Relaxed crystal structures

Ac2GeI2 (R-3m), relaxed in r2SCAN+rVV10:
{"group": "R-3m", "cell": {"a": 4.651, "c": 33.017}, "sites": [["Ac", "6c", 0, 0, 0.3857], ["Ge", "3a", 0, 0, 0], ["I", "6c", 0, 0, 0.2168]]}

Lu2CI2 (R-3m), relaxed in r2SCAN+rVV10:
{"group": "R-3m", "cell": {"a": 3.76, "c": 30.87}, "sites": [["Lu", "6c", 0, 0, 0.3739], ["C", "3a", 0, 0, 0], ["I", "6c", 0, 0, 0.2243]]}

Lu2CI2 (P-3m1), relaxed in r2SCAN+rVV10:
{"group": "P-3m1", "cell": {"a": 3.76, "c": 10.296}, "sites": [["Lu", "2d", "1/3", "2/3", 0.1216], ["C", "1a", 0, 0, 0], ["I", "2d", "1/3", "2/3", 0.673]]}

Ca2OI2 (R-3m), relaxed in r2SCAN+rVV10:
{"group": "R-3m", "cell": {"a": 3.906, "c": 30.244}, "sites": [["Ca", "6c", 0, 0, 0.3754], ["O", "3a", 0, 0, 0], ["I", "6c", 0, 0, 0.2248]]}

Lu2CI2 (Ibam), relaxed in r2SCAN+rVV10:
{"group": "Ibam", "cell": {"a": 9.21, "b": 10.761, "c": 6.105}, "sites": [["Lu", "8j", 0.1425, 0.0804, 0], ["C", "4a", 0, 0, 0.25], ["I", "8j", 0.1465, 0.3627, 0]]}

Lu2CI2 (R-3m), relaxed in r2SCAN+rVV10:
{"group": "R-3m", "cell": {"a": 3.71, "c": 31.589}, "sites": [["Lu", "6c", 0, 0, 0.3739], ["C", "3a", 0, 0, 0], ["I", "6c", 0, 0, 0.1097]]}
